Computed properties of CsRbKAt3 (C2/m)

CsRbKAt3 was derived from CsK2At3 (P-3m1; itself a constructed crystal) by replacing 50% of the K by Rb in an ordered pattern.

HSE06: hybrid DFT (our DFT code), gave the structure
r2SCAN: meta-GGA DFT (our DFT code), relaxed for itself
r2SCAN+SOC: meta-GGA DFT (our DFT code), at the HSE06 geometry

Computing times, on virtual CPUs of a shared AMD EPYC server
Method | k-points | One run
HSE06 (our DFT code) | 5×5×5 | 3.5 min on 16 CPUs
HSE06 (VASP) | 3×3×3 | not given
r2SCAN (our DFT code) | 5×5×5 | 3.4 min on 8 CPUs
r2SCAN+SOC (our DFT code) | 5×5×5 | 4.7 min on 16 CPUs
PBE0 (VASP) | 3×3×3 | not given
One run is the wall time to compute the 12-atom cell from scratch, at fixed geometry with those k-points, plus any analysis of its bands, orbitals and charges, which differs between methods. Semilocal runs correct the energies, forces and stresses of HSE06 (VASP) for a coarse k-mesh, and a single run's time leaves them out.

Spin-orbit coupling splits the 6p bands of At by 2 eV or more, so the gaps, masses and densities of states of a method without it are rough.

Property | HSE06 | r2SCAN | r2SCAN+SOC
Band gap (eV) | 3.89 | 3.59 | 2.75
Formation energy (eV/atom) | −1.753 | −1.764 | n/a
Volume per atom (Å³) | 55.90 | 54.94 | n/a
Harmonic-mean electron mass (m_e) | n/a | 0.295 | n/a
Harmonic-mean hole mass (m_e) | n/a | 1.04 | n/a

In HSE06 the gap is direct in this ordered cell; the valence edge is mainly At p; the conduction edge is mainly At s.

At 0 K, PBEsol in our DFT code finds no imaginary vibration at the zone centre.

The crystal is monoclinic (C2/m). Its primitive cell in extended XYZ format, in Å:
12
Lattice="-5.3994 0 0 0 9.3552 0 -2.6997 -4.6776 -13.2798" pbc="T T T"
Rb -2.7 -1.569 -8.78
Rb -2.7 1.569 -4.5
K -5.399 3.13 -8.721
K -5.399 6.225 -4.559
Cs -5.399 -0.024 -0.067
Cs -5.399 0.024 -13.212
At -2.7 4.678 -6.64
At -5.399 0 -6.64
At -2.7 7.709 -2.48
At -5.399 3.203 -2.377
At -5.399 -3.203 -10.903
At -2.7 1.646 -10.8

Cs has 6 At at 3.94 to 3.97 Å; K has 6 At at 3.72 to 3.76 Å; Rb has 6 At at 3.77 to 3.80 Å.